Relaxed point defects in HfTi3O8 (P-1)

Each is one defect in a periodic cell, named by the atoms that it adds and removes. Nearby atoms may have rearranged, and its site needn't be the most stable one. Unless it was free, the lattice is the bulk crystal's, which may come from another functional.

O in place of one Hf atom (Hf7O65Ti24, charge -4), loosely relaxed in r2SCAN:
96
Lattice="-0.6286 5.3598 9.3934 -0.2476 5.7574 -9.1733 -10.353 4.7777 0.0807" pbc="T T T"
Hf -4.154 7.254 -6.857
Ti -6.773 9.053 -6.805
O -0.64 5.9 -5.839
O -7.429 7.297 -5.762
O -10.071 8.388 -5.79
O -5.139 8.808 -5.757
O -9.687 11.276 -5.755
O -2.539 7.731 -5.687
O -2.544 4.873 -5.588
O -4.984 5.981 -5.535
O -7.619 10.004 -5.483
Ti -6.611 6.118 -4.562
Ti -9.492 9.784 -4.59
Ti -4.355 9.981 -4.496
Ti -1.843 6.567 -4.39
O -0.7 5.058 -3.519
O -3.332 6.046 -3.405
O -5.984 10.158 -3.433
O -5.885 7.303 -3.251
O -8.581 8.428 -3.302
O -3.54 8.807 -3.27
O -8.63 11.206 -3.345
O -0.918 7.7 -3.246
Hf -1.489 3.691 -2.275
Ti -9.19 6.758 -2.295
Hf -6.922 8.883 -2.233
Ti -4.313 7.135 -2.089
Hf -1.888 9.282 -2.113
Ti -9.616 12.269 -2.055
O -2.216 1.951 -1.267
O -4.695 3.078 -1.156
O -7.628 7.14 -1.187
O -2.651 7.518 -1.125
O -10.128 8.261 -1.099
O -5.165 8.634 -1.078
O -7.39 4.398 -0.978
O -9.994 5.483 -1.027
O -5.02 5.866 -0.98
O -8.038 12.651 -1.044
O -10.503 13.798 -1.004
O -2.461 4.782 -0.911
O -7.873 9.965 -0.855
O -10.442 11.047 -0.893
O -5.469 11.417 -0.866
O -2.953 10.359 -0.838
Ti -1.253 0.863 0.001
Ti -4.046 4.329 0.096
Ti -6.795 6.031 0.143
Ti -1.739 6.416 0.143
Ti -9.45 9.475 0.173
Ti -4.509 9.898 0.236
Ti -7.112 11.499 0.257
Ti -9.842 15.171 0.302
O -8.264 5.534 1.013
O -3.335 5.988 1.108
O -0.831 2.155 1.187
O -5.723 4.512 1.156
O -0.756 4.913 1.163
O -6.157 10.072 1.235
O -1.223 10.403 1.159
O -8.738 11.139 1.179
O -3.766 11.504 1.229
O -3.216 3.258 1.344
O -6.027 7.292 1.35
O -8.528 8.466 1.349
O -1.106 7.68 1.35
O -3.559 8.841 1.462
O -6.506 12.833 1.451
O -8.988 13.976 1.535
Ti -1.397 3.512 2.332
Hf -4.31 7.096 2.458
Ti -7.141 8.599 2.531
Hf -9.739 12.228 2.516
Ti -1.976 9.391 2.573
O -5.33 8.626 3.514
O -7.46 7.153 3.628
O -2.632 7.55 3.566
O -10.352 8.291 3.578
O -2.545 4.731 3.651
O -5.09 5.775 3.735
O -7.975 9.869 3.741
O -10.531 10.955 3.832
Ti -6.763 5.889 4.726
Ti -1.822 6.28 4.699
Ti -9.571 9.372 4.8
Ti -4.703 9.734 4.821
O -0.846 4.81 5.756
O -3.422 5.849 5.825
O -6.316 9.946 5.834
O -8.858 11.04 5.908
O -1.127 7.511 6.035
O -8.716 8.202 6.007
O -3.804 8.597 6.034
O -6.024 7.076 6.059
Ti -4.397 6.837 7.089
Hf -7.041 8.607 7.129

O in place of one Hf atom (Hf7O65Ti24, charge -6), loosely relaxed in r2SCAN:
96
Lattice="-0.6286 5.3598 9.3934 -0.2476 5.7574 -9.1733 -10.353 4.7777 0.0807" pbc="T T T"
Hf -4.161 7.27 -6.786
Ti -6.815 9.07 -6.746
O -7.416 7.286 -5.729
O -2.508 7.697 -5.68
O -10.099 8.388 -5.737
O -5.19 8.801 -5.715
O -2.365 4.896 -5.61
O -4.954 5.96 -5.509
O -7.762 10.035 -5.498
O -10.37 11.031 -5.245
Ti -6.582 6.095 -4.516
Ti -1.583 6.501 -4.511
Ti -4.369 9.985 -4.455
Ti -9.535 9.617 -4.364
O -0.737 4.851 -3.41
O -3.285 6.037 -3.418
O -6.043 10.158 -3.422
O -8.443 8.359 -3.32
O -8.664 11.18 -3.296
O -5.833 7.273 -3.22
O -0.909 7.677 -3.173
O -3.565 8.805 -3.216
Ti -9.155 6.714 -2.265
Hf -6.837 8.851 -2.17
Ti -4.192 7.034 -2.137
Hf -1.883 9.234 -2.066
Hf -1.462 3.467 -1.972
Ti -9.617 12.293 -2.04
O -9.85 8.379 -1.257
O -4.708 3.068 -1.143
O -7.557 7.112 -1.133
O -2.63 7.494 -1.093
O -5.123 8.637 -1.026
O -8.019 12.677 -1.023
O -10.492 13.819 -0.957
O -7.392 4.388 -0.93
O -2.525 4.828 -0.91
O -9.951 5.511 -0.939
O -5.02 5.849 -0.943
O -10.417 11.068 -0.863
O -5.474 11.388 -0.868
O -7.792 10.002 -0.84
O -2.877 10.305 -0.731
Ti -1.233 0.93 0.11
O -1.222 2.836 0.072
Ti -4.076 4.33 0.129
Ti -9.387 9.533 0.144
Ti -6.774 6.017 0.174
Ti -1.712 6.334 0.197
Ti -4.491 9.902 0.229
Ti -7.073 11.536 0.275
Ti -9.853 15.187 0.376
O -8.227 5.499 1.105
O -5.718 4.5 1.197
O -0.672 4.974 1.156
O -3.333 5.976 1.155
O -8.701 11.17 1.202
O -3.795 11.569 1.234
O -8.498 8.495 1.345
O -6.138 10.092 1.275
O -1.197 10.317 1.268
O -3.22 3.269 1.416
O -6.025 7.288 1.386
O -1.11 7.655 1.408
O -3.59 8.8 1.485
O -6.496 12.857 1.477
O -8.988 13.945 1.575
O -0.503 1.552 1.738
Ti -1.242 3.161 2.006
Hf -4.334 7.058 2.516
Ti -7.117 8.624 2.546
Ti -1.993 9.223 2.528
Hf -9.728 12.215 2.561
O -10.349 8.33 3.503
O -7.518 7.166 3.613
O -2.651 7.521 3.602
O -5.287 8.636 3.566
O -2.619 4.779 3.727
O -5.193 5.74 3.727
O -7.961 9.873 3.757
O -10.524 10.959 3.887
Ti -6.862 5.877 4.714
Ti -1.863 6.195 4.722
Ti -9.618 9.337 4.735
Ti -4.578 9.762 4.872
O -0.863 4.767 5.776
O -3.51 5.831 5.775
O -6.245 9.934 5.847
O -8.796 11.003 5.95
O -6.119 7.094 6.017
O -8.733 8.199 6.018
O -1.074 7.442 6.126
O -3.77 8.606 6.094
Ti -4.493 6.834 7.046
Hf -7.073 8.638 7.122
O -2.929 7.007 7.927

O in place of one Hf atom (Hf7O65Ti24, charge -1, atomic moments summing to 0.9 μB), loosely relaxed in r2SCAN:
96
Lattice="-0.6286 5.3598 9.3934 -0.2476 5.7574 -9.1733 -10.353 4.7777 0.0807" pbc="T T T"
Hf -4.154 7.269 -6.851
Ti -6.762 9.027 -6.811
O -10.118 8.475 -5.796
O -2.359 4.931 -5.657
O -7.439 7.279 -5.743
O -2.47 7.687 -5.727
O -5.154 8.8 -5.746
O -4.947 5.951 -5.552
O -7.725 9.978 -5.488
O -10.062 11.276 -5.484
Ti -6.588 6.105 -4.556
Ti -1.782 6.515 -4.45
Ti -9.306 9.524 -4.45
Ti -4.33 9.979 -4.494
O -0.652 5.026 -3.659
O -3.248 6.048 -3.444
O -6.044 10.098 -3.399
O -0.92 7.685 -3.253
O -8.528 8.356 -3.282
O -3.565 8.801 -3.276
O -8.639 11.135 -3.298
O -5.868 7.269 -3.236
Hf -1.474 3.718 -2.315
Ti -9.23 6.638 -2.216
Ti -4.287 7.065 -2.105
Hf -6.884 8.784 -2.102
Hf -1.898 9.259 -2.142
Ti -9.663 12.247 -2.077
O -2.213 1.964 -1.279
O -4.718 3.064 -1.184
O -7.656 7.093 -1.147
O -2.657 7.502 -1.141
O -10.117 8.246 -1.128
O -8.056 12.674 -1.057
O -7.435 4.364 -0.954
O -10.019 5.446 -1.002
O -5.04 5.838 -0.988
O -5.147 8.595 -1.047
O -10.534 13.779 -0.988
O -2.472 4.777 -0.927
O -10.463 11.021 -0.916
O -5.483 11.409 -0.875
O -7.869 9.964 -0.834
O -2.943 10.332 -0.826
Ti -1.275 0.885 0.058
Ti -4.053 4.321 0.065
Ti -1.768 6.405 0.133
Ti -6.837 5.967 0.187
Ti -9.475 9.469 0.165
Ti -4.47 9.922 0.171
Ti -7.174 11.582 0.197
Ti -9.884 15.095 0.324
O -8.304 5.48 1.043
O -3.364 5.978 1.094
O -0.805 2.182 1.186
O -5.735 4.505 1.172
O -0.771 4.933 1.15
O -8.752 11.151 1.176
O -3.8 11.517 1.202
O -3.224 3.26 1.338
O -6.191 10.076 1.253
O -1.262 10.44 1.269
O -6.135 7.275 1.419
O -1.131 7.682 1.363
O -8.542 8.48 1.36
O -3.649 8.798 1.45
O -6.519 12.839 1.457
O -8.992 13.95 1.541
Ti -1.436 3.556 2.315
Ti -7.05 8.851 2.346
Hf -4.383 7.032 2.466
Ti -2.047 9.223 2.482
Hf -9.746 12.23 2.53
O -9.134 6.491 3.062
O -5.421 8.562 3.544
O -2.586 4.728 3.647
O -7.926 6.854 3.59
O -2.702 7.522 3.558
O -10.419 8.392 3.585
O -7.962 9.837 3.738
O -5.203 5.743 3.754
O -10.556 10.999 3.865
Ti -1.843 6.3 4.731
Ti -9.574 9.413 4.817
Ti -4.659 9.731 4.767
Ti -6.718 5.727 4.917
O -0.866 4.83 5.769
O -3.469 5.843 5.827
O -6.236 9.935 5.809
O -8.824 11.007 5.937
O -6.074 7.066 6.04
O -1.118 7.511 6.044
O -8.731 8.179 5.983
O -3.788 8.606 5.999
Ti -4.394 6.876 7.117
Hf -7.066 8.65 7.098

O in place of one Hf atom (Hf7O65Ti24, charge -3, atomic moments summing to 0.9 μB), relaxed in r2SCAN:
96
Lattice="-0.6286 5.3598 9.3934 -0.2476 5.7574 -9.1733 -10.353 4.7777 0.0807" pbc="T T T"
Hf -4.164 7.278 -6.856
Ti -6.787 9.063 -6.806
O -10.102 8.431 -5.776
O -5.172 8.809 -5.753
O -7.437 7.316 -5.731
O -2.481 7.693 -5.725
O -2.376 4.906 -5.639
O -4.953 5.987 -5.536
O -7.765 10.053 -5.529
O -10.427 11.02 -5.433
Ti -6.596 6.105 -4.561
Ti -4.393 9.984 -4.469
Ti -1.763 6.552 -4.438
Ti -9.345 9.562 -4.434
O -0.674 4.984 -3.582
O -3.276 6.027 -3.427
O -6.048 10.127 -3.449
O -8.687 11.205 -3.394
O -8.531 8.384 -3.265
O -3.569 8.795 -3.269
O -5.87 7.275 -3.235
O -0.925 7.694 -3.239
Hf -1.489 3.669 -2.287
Ti -9.215 6.667 -2.216
Hf -6.852 8.848 -2.161
Ti -4.273 7.069 -2.128
Hf -1.913 9.268 -2.118
Ti -9.63 12.272 -2.052
O -2.23 1.934 -1.282
O -4.7 3.061 -1.167
O -7.633 7.112 -1.163
O -2.649 7.497 -1.137
O -10.114 8.238 -1.111
O -5.141 8.599 -1.059
O -8.044 12.645 -1.054
O -7.416 4.362 -0.971
O -10.013 5.452 -1.001
O -5.027 5.835 -0.996
O -10.535 13.787 -0.983
O -2.457 4.767 -0.912
O -7.881 9.952 -0.854
O -10.447 11.032 -0.906
O -5.483 11.389 -0.879
O -2.948 10.335 -0.811
Ti -1.297 0.863 0.036
Ti -4.047 4.326 0.074
Ti -6.803 5.997 0.147
Ti -1.74 6.405 0.133
Ti -9.454 9.46 0.17
Ti -4.521 9.891 0.228
Ti -7.128 11.506 0.25
Ti -9.861 15.136 0.322
O -8.273 5.503 1.013
O -0.883 2.213 1.126
O -3.34 5.98 1.094
O -5.732 4.501 1.161
O -0.76 4.931 1.161
O -6.175 10.062 1.233
O -8.748 11.139 1.182
O -3.805 11.508 1.221
O -1.242 10.446 1.28
O -3.24 3.274 1.356
O -6.059 7.274 1.352
O -1.105 7.676 1.362
O -8.545 8.461 1.367
O -3.583 8.794 1.434
O -6.526 12.836 1.457
O -8.995 13.956 1.543
Ti -1.426 3.553 2.334
Hf -4.35 7.05 2.456
Ti -7.128 8.649 2.514
Ti -2.017 9.246 2.512
Hf -9.728 12.225 2.537
O -9.58 6.128 2.953
O -5.282 8.654 3.486
O -2.662 7.511 3.556
O -10.384 8.373 3.581
O -2.572 4.717 3.661
O -5.147 5.749 3.736
O -7.437 7.229 3.661
O -7.98 9.903 3.738
O -10.547 10.985 3.861
Ti -6.815 5.916 4.725
Ti -1.841 6.264 4.716
Ti -9.572 9.401 4.822
Ti -4.64 9.758 4.789
O -0.857 4.811 5.772
O -3.454 5.83 5.829
O -6.268 9.924 5.801
O -8.837 11.029 5.934
O -8.731 8.202 6.013
O -3.789 8.593 6.003
O -6.046 7.064 6.062
O -1.11 7.486 6.051
Ti -4.422 6.835 7.093
Hf -7.042 8.618 7.109

O in place of one Hf atom (Hf7O65Ti24, charge -5, atomic moments summing to 0.9 μB), loosely relaxed in r2SCAN:
96
Lattice="-0.6286 5.3598 9.3934 -0.2476 5.7574 -9.1733 -10.353 4.7777 0.0807" pbc="T T T"
Hf -4.176 7.269 -6.798
Ti -6.813 9.064 -6.752
O -7.417 7.292 -5.73
O -2.471 7.69 -5.735
O -10.098 8.395 -5.746
O -5.187 8.796 -5.712
O -2.37 4.894 -5.616
O -4.953 5.964 -5.511
O -7.759 10.039 -5.498
O -10.388 11.035 -5.311
Ti -6.583 6.095 -4.524
Ti -1.571 6.489 -4.518
Ti -4.375 9.98 -4.452
Ti -9.505 9.636 -4.403
O -0.729 4.871 -3.444
O -3.279 6.034 -3.423
O -6.038 10.154 -3.417
O -8.476 8.371 -3.312
O -8.671 11.188 -3.315
O -5.842 7.272 -3.223
O -0.906 7.672 -3.183
O -3.562 8.793 -3.229
Ti -9.166 6.704 -2.255
Ti -4.201 7.028 -2.151
Hf -6.855 8.844 -2.175
Hf -1.885 9.227 -2.075
Hf -1.455 3.504 -2.044
Ti -9.623 12.284 -2.034
O -9.897 8.348 -1.217
O -4.705 3.063 -1.143
O -7.57 7.108 -1.137
O -2.632 7.479 -1.099
O -5.011 5.838 -0.952
O -5.13 8.628 -1.032
O -8.019 12.67 -1.025
O -10.499 13.807 -0.954
O -7.397 4.385 -0.934
O -2.489 4.778 -0.882
O -9.969 5.492 -0.949
O -10.421 11.055 -0.858
O -5.466 11.388 -0.86
O -7.808 9.994 -0.839
O -2.891 10.31 -0.746
Ti -1.268 0.858 0.088
Ti -4.084 4.327 0.123
O -1.223 2.746 0.216
Ti -6.776 6.018 0.174
Ti -1.722 6.344 0.195
Ti -9.395 9.524 0.164
Ti -4.516 9.879 0.228
Ti -7.087 11.535 0.266
Ti -9.845 15.184 0.367
O -8.227 5.498 1.096
O -3.336 5.979 1.147
O -5.724 4.498 1.195
O -0.695 4.96 1.191
O -8.708 11.167 1.201
O -6.136 10.089 1.274
O -1.218 10.368 1.283
O -3.772 11.561 1.251
O -3.242 3.288 1.435
O -6.026 7.287 1.383
O -1.108 7.662 1.399
O -8.489 8.502 1.354
O -3.586 8.798 1.478
O -6.5 12.855 1.471
O -0.341 1.71 1.649
O -8.992 13.949 1.573
Ti -1.307 3.267 2.134
Hf -4.338 7.056 2.512
Ti -2 9.226 2.531
Ti -7.111 8.63 2.551
Hf -9.728 12.216 2.561
O -10.364 8.334 3.546
O -7.512 7.167 3.621
O -2.648 7.513 3.594
O -5.285 8.637 3.559
O -2.595 4.752 3.72
O -5.181 5.738 3.735
O -7.96 9.874 3.763
O -10.521 10.96 3.889
Ti -6.855 5.884 4.712
Ti -1.851 6.195 4.717
Ti -9.599 9.352 4.776
Ti -4.586 9.762 4.865
O -0.855 4.772 5.789
O -3.491 5.822 5.791
O -6.245 9.933 5.845
O -8.803 11.003 5.95
O -6.1 7.091 6.029
O -8.727 8.199 6.027
O -1.076 7.444 6.113
O -3.763 8.602 6.074
Ti -4.481 6.818 7.045
Hf -7.061 8.635 7.125
O -2.916 7.071 7.961

O in place of one Ti atom (Hf8O65Ti23, charge -2), loosely relaxed in r2SCAN:
96
Lattice="-0.6286 5.3598 9.3934 -0.2476 5.7574 -9.1733 -10.353 4.7777 0.0807" pbc="T T T"
Hf -4.146 7.216 -6.811
Ti -6.748 9.021 -6.84
O -10.109 8.444 -5.824
O -5.109 8.795 -5.756
O -7.437 7.288 -5.733
O -2.449 7.675 -5.68
O -2.387 4.915 -5.633
O -7.73 10.041 -5.642
O -4.965 5.953 -5.492
O -10.294 11.179 -5.329
Ti -1.675 6.374 -4.576
Ti -6.614 6.118 -4.537
Ti -4.321 9.943 -4.479
Ti -9.318 9.616 -4.431
O -0.664 4.882 -3.637
O -5.872 10.129 -3.473
O -3.283 6.023 -3.417
O -5.908 7.334 -3.254
O -8.596 8.25 -3.328
O -3.498 8.763 -3.263
O -8.247 10.745 -3.345
O -0.987 7.459 -2.995
Hf -7.005 9.002 -2.293
Hf -1.426 3.775 -2.166
Ti -9.182 6.643 -2.2
Ti -4.308 7.123 -2.195
Hf -1.852 9.249 -2.061
O -10.293 11.703 -2.059
O -2.216 1.979 -1.216
O -4.732 3.074 -1.204
O -0.479 5.923 -1.216
O -7.604 7.17 -1.177
O -2.747 7.543 -1.059
O -5.227 8.685 -1.125
O -7.438 4.441 -0.954
O -10.027 5.488 -0.967
O -5.054 5.892 -0.972
O -10.07 8.197 -1.036
O -2.591 4.761 -0.871
O -5.478 11.411 -0.866
O -7.93 12.725 -0.917
O -7.892 9.938 -0.769
O -2.933 10.354 -0.8
O -10.638 13.933 -0.787
Ti -1.334 0.866 0.024
Ti -4.135 4.258 0.058
Ti -6.724 6.079 0.076
Ti -1.908 6.428 0.173
Ti -9.424 9.454 0.226
Ti -4.54 9.875 0.152
Ti -7.198 11.604 0.184
Ti -9.873 15.096 0.298
O -5.766 4.506 1.139
O -0.8 4.896 1.134
O -8.294 5.638 1.088
O -8.857 11.129 1.14
O -3.395 5.934 1.158
O -3.788 11.512 1.221
O -0.669 2.118 1.278
O -3.171 3.21 1.34
O -6.156 10.04 1.307
O -6.056 7.3 1.355
O -1.148 7.665 1.366
O -3.608 8.805 1.433
O -1.221 10.513 1.357
O -8.553 8.4 1.456
O -6.486 12.813 1.506
O -8.972 13.961 1.535
Ti -1.571 3.677 2.353
Hf -9.284 6.661 2.48
Hf -4.351 7.085 2.49
Ti -6.941 8.855 2.519
Ti -1.995 9.24 2.48
Hf -9.748 12.253 2.545
O -10.307 8.236 3.48
O -2.504 4.71 3.626
O -7.596 7.073 3.563
O -2.672 7.518 3.589
O -5.343 8.614 3.573
O -5.089 5.725 3.723
O -7.951 9.896 3.707
O -10.551 10.978 3.851
Ti -6.727 5.846 4.736
Ti -1.811 6.354 4.79
Ti -9.587 9.397 4.816
Ti -4.675 9.776 4.952
O -0.869 4.753 5.74
O -3.413 5.858 5.839
O -8.726 8.254 5.86
O -6.278 9.921 5.875
O -8.843 10.983 5.932
O -6.032 7.075 6.032
O -1.127 7.482 6.114
O -3.74 8.622 6.072
Ti -4.422 6.875 7.089
Hf -7.22 8.525 7.111

O in place of one Ti atom (Hf8O65Ti23, charge -4), loosely relaxed in r2SCAN:
96
Lattice="-0.6286 5.3598 9.3934 -0.2476 5.7574 -9.1733 -10.353 4.7777 0.0807" pbc="T T T"
Hf -4.133 7.186 -6.818
Ti -6.748 8.995 -6.807
O -2.474 7.704 -5.761
O -10.112 8.448 -5.824
O -2.426 4.904 -5.674
O -7.435 7.298 -5.723
O -5.119 8.786 -5.739
O -7.712 10.036 -5.626
O -4.967 5.959 -5.487
O -10.321 11.162 -5.473
Ti -6.619 6.094 -4.528
Ti -1.587 6.526 -4.51
Ti -9.321 9.698 -4.432
Ti -4.394 9.965 -4.442
O -0.669 4.933 -3.647
O -6.001 10.135 -3.464
O -8.465 11.044 -3.494
O -3.268 6.026 -3.422
O -1.071 7.703 -3.334
O -8.548 8.376 -3.291
O -5.874 7.285 -3.235
O -3.597 8.811 -3.227
Hf -1.446 3.802 -2.183
Ti -9.214 6.692 -2.207
Ti -4.252 7.068 -2.194
Hf -6.892 8.882 -2.194
Hf -1.776 9.14 -2.149
O -2.197 1.978 -1.243
O -4.738 3.054 -1.207
O -0.737 5.692 -1.168
O -7.597 7.113 -1.181
O -9.773 11.029 -1.213
O -2.706 7.504 -1.087
O -10.037 8.182 -1.091
O -5.158 8.63 -1.077
O -9.996 5.483 -0.996
O -5.065 5.865 -0.961
O -7.429 4.408 -0.947
O -2.671 4.717 -0.858
O -5.416 11.41 -0.873
O -7.864 12.703 -0.916
O -2.887 10.323 -0.834
O -10.591 13.89 -0.826
O -7.708 9.883 -0.718
Ti -1.304 0.848 -0.007
Ti -4.18 4.234 0.073
Ti -6.727 6.04 0.09
Ti -9.532 9.642 0.057
Ti -4.448 9.875 0.136
Ti -1.951 6.399 0.25
Ti -7.155 11.571 0.198
Ti -9.884 15.066 0.291
O -8.308 5.624 1.081
O -0.681 2.133 1.22
O -5.8 4.501 1.157
O -0.827 4.91 1.214
O -3.452 5.928 1.186
O -8.759 11.13 1.219
O -3.755 11.511 1.196
O -3.205 3.209 1.345
O -6.069 7.302 1.334
O -6.085 10.069 1.336
O -1.219 10.495 1.308
O -1.128 7.643 1.355
O -8.56 8.456 1.416
O -3.58 8.784 1.418
O -6.469 12.829 1.505
O -8.978 13.959 1.539
Ti -1.618 3.667 2.39
Hf -9.301 6.73 2.412
Ti -7.018 8.884 2.426
Hf -4.395 7.122 2.515
Ti -2.008 9.281 2.54
Hf -9.748 12.255 2.544
O -7.613 7.116 3.512
O -10.322 8.256 3.482
O -2.678 7.521 3.581
O -5.365 8.625 3.568
O -2.538 4.708 3.658
O -5.105 5.732 3.719
O -7.963 9.917 3.717
O -10.572 10.989 3.849
Ti -6.789 5.904 4.722
Ti -1.831 6.347 4.791
Ti -9.604 9.42 4.804
Ti -4.661 9.782 4.9
O -0.877 4.811 5.755
O -3.445 5.874 5.829
O -8.73 8.301 5.862
O -6.277 9.912 5.87
O -8.858 11.033 5.914
O -6.029 7.087 6.019
O -1.13 7.524 6.081
O -3.741 8.639 6.058
Ti -4.424 6.892 7.097
Hf -7.219 8.512 7.106

O in place of one Ti atom (Hf8O65Ti23, charge -6), loosely relaxed in r2SCAN:
96
Lattice="-0.6286 5.3598 9.3934 -0.2476 5.7574 -9.1733 -10.353 4.7777 0.0807" pbc="T T T"
Hf -4.199 7.244 -6.859
Ti -6.85 9.008 -6.724
O -10.088 8.382 -5.77
O -5.166 8.827 -5.76
O -2.533 7.655 -5.746
O -2.367 4.849 -5.648
O -7.441 7.475 -5.621
O -7.804 10.131 -5.558
O -4.934 5.988 -5.495
O -10.338 11.116 -5.481
Ti -1.638 6.478 -4.582
Ti -6.686 5.925 -4.496
Ti -9.401 9.571 -4.481
Ti -4.464 9.981 -4.42
O -0.671 4.933 -3.584
O -3.154 6.015 -3.503
O -6.135 10.161 -3.453
O -8.665 11.168 -3.376
O -5.918 7.396 -3.285
O -8.59 8.416 -3.256
O -3.663 8.757 -3.281
O -0.955 7.629 -3.247
O -5.297 5.128 -3.013
Hf -1.509 3.672 -2.264
Ti -4.396 6.832 -2.283
Ti -9.234 6.642 -2.197
Hf -6.891 8.827 -2.17
Ti -9.577 12.366 -2.186
Hf -1.984 9.117 -2.137
O -2.246 1.908 -1.261
O -4.798 3.099 -1.191
O -2.755 7.385 -1.161
O -7.651 7.121 -1.101
O -10.135 8.211 -1.077
O -8.003 12.706 -1.063
O -10.017 5.425 -0.983
O -5.204 8.611 -1.048
O -7.467 4.347 -0.932
O -2.553 4.722 -0.932
O -10.526 10.934 -0.912
O -5.507 11.399 -0.875
O -10.616 13.744 -0.912
O -5.073 5.912 -0.762
O -7.887 9.95 -0.845
O -2.973 10.28 -0.811
Ti -1.328 0.73 0.03
Ti -4.123 4.3 0.097
Ti -1.746 6.401 0.109
Ti -9.508 9.531 0.136
Ti -6.771 6.019 0.185
Ti -4.57 9.823 0.213
Ti -7.18 11.577 0.17
Ti -9.915 15.003 0.302
O -8.842 11.209 1
O -0.796 4.845 1.137
O -8.379 5.552 1.117
O -3.321 5.889 1.15
O -0.712 2.05 1.199
O -5.788 4.473 1.2
O -3.82 11.479 1.224
O -3.236 3.18 1.303
O -6.193 10.064 1.29
O -1.255 10.388 1.253
O -6.126 7.245 1.382
O -1.058 7.585 1.383
O -3.581 8.728 1.362
O -8.578 8.497 1.485
O -6.572 12.799 1.479
O -9.022 13.928 1.572
Ti -1.569 3.664 2.435
Hf -9.348 6.771 2.445
Hf -4.374 7.016 2.427
Ti -2.047 9.06 2.583
Hf -9.598 12.056 2.648
Ti -7.075 9.015 2.764
O -8.143 10.458 3.268
O -10.454 8.147 3.426
O -5.22 8.643 3.378
O -2.72 7.51 3.526
O -7.669 7.171 3.578
O -2.659 4.683 3.66
O -5.227 5.767 3.735
O -10.716 10.971 3.796
Ti -6.828 5.941 4.749
Ti -1.736 6.13 4.826
O -6.859 9.333 4.819
Ti -4.785 9.807 4.859
O -3.612 5.858 5.824
O -1.134 4.798 5.883
O -6.104 7.109 6.038
O -3.837 8.606 6.028
O -1.123 7.487 6.086
O -8.798 8.073 6.134
O -8.761 11.067 6.054
Hf -7.112 8.771 6.936
Ti -4.455 6.883 7.102

O in place of one Ti atom (Hf8O65Ti23, charge -1, atomic moments summing to 0.9 μB), loosely relaxed in r2SCAN:
96
Lattice="-0.6286 5.3598 9.3934 -0.2476 5.7574 -9.1733 -10.353 4.7777 0.0807" pbc="T T T"
Hf -4.151 7.234 -6.811
Ti -6.752 9.027 -6.847
O -10.117 8.434 -5.808
O -5.117 8.8 -5.756
O -7.437 7.296 -5.73
O -2.445 7.669 -5.685
O -2.384 4.905 -5.634
O -7.739 10.033 -5.628
O -4.966 5.957 -5.492
O -10.314 11.16 -5.324
Ti -1.711 6.326 -4.607
Ti -6.616 6.126 -4.536
Ti -4.334 9.938 -4.476
Ti -9.334 9.603 -4.42
O -0.672 4.9 -3.572
O -5.901 10.119 -3.469
O -3.269 6.02 -3.416
O -8.581 8.248 -3.316
O -3.497 8.757 -3.26
O -8.314 10.78 -3.342
O -5.9 7.325 -3.246
O -0.881 7.502 -2.982
Hf -6.994 8.975 -2.264
Hf -1.49 3.661 -2.22
Ti -9.17 6.642 -2.209
Ti -4.299 7.134 -2.19
O -10.211 11.852 -2.083
Hf -1.892 9.301 -2.046
O -2.244 1.946 -1.224
O -4.721 3.07 -1.207
O -7.619 7.161 -1.161
O -10.618 10.985 -1.154
O -2.704 7.541 -1.08
O -10.113 8.286 -1.063
O -5.208 8.671 -1.114
O -7.438 4.435 -0.956
O -10.036 5.498 -0.965
O -5.033 5.89 -0.968
O -2.512 4.788 -0.898
O -5.495 11.395 -0.862
O -7.956 12.716 -0.909
O -7.873 9.931 -0.757
O -2.95 10.368 -0.781
O -10.631 13.935 -0.813
Ti -1.34 0.87 0.038
Ti -4.119 4.263 0.024
Ti -6.717 6.068 0.083
Ti -1.937 6.409 0.196
Ti -9.387 9.429 0.247
Ti -4.564 9.871 0.184
Ti -7.199 11.607 0.201
Ti -9.868 15.101 0.292
O -5.74 4.496 1.122
O -0.787 4.929 1.103
O -8.284 5.623 1.097
O -3.397 5.953 1.156
O -8.837 11.116 1.162
O -3.793 11.509 1.233
O -0.665 2.131 1.271
O -3.162 3.224 1.323
O -6.156 10.034 1.324
O -6.058 7.289 1.359
O -1.143 7.675 1.361
O -3.61 8.798 1.439
O -1.224 10.51 1.353
O -8.545 8.372 1.461
O -6.491 12.822 1.506
O -8.979 13.962 1.536
Ti -1.561 3.683 2.337
Hf -9.291 6.635 2.484
Hf -4.373 7.09 2.515
Ti -6.949 8.849 2.531
Ti -1.984 9.215 2.459
Hf -9.742 12.246 2.546
O -10.307 8.231 3.468
O -2.514 4.701 3.614
O -7.611 7.072 3.567
O -2.672 7.507 3.581
O -5.351 8.612 3.58
O -5.109 5.718 3.732
O -7.951 9.893 3.716
O -10.558 10.966 3.837
Ti -6.76 5.837 4.731
Ti -1.814 6.326 4.764
Ti -9.59 9.385 4.81
Ti -4.702 9.788 4.956
O -0.869 4.742 5.731
O -3.419 5.831 5.838
O -8.733 8.244 5.865
O -6.288 9.919 5.881
O -8.851 10.977 5.933
O -6.062 7.052 6.042
O -3.785 8.577 6.036
O -1.123 7.457 6.098
Ti -4.451 6.833 7.073
Hf -7.223 8.518 7.117
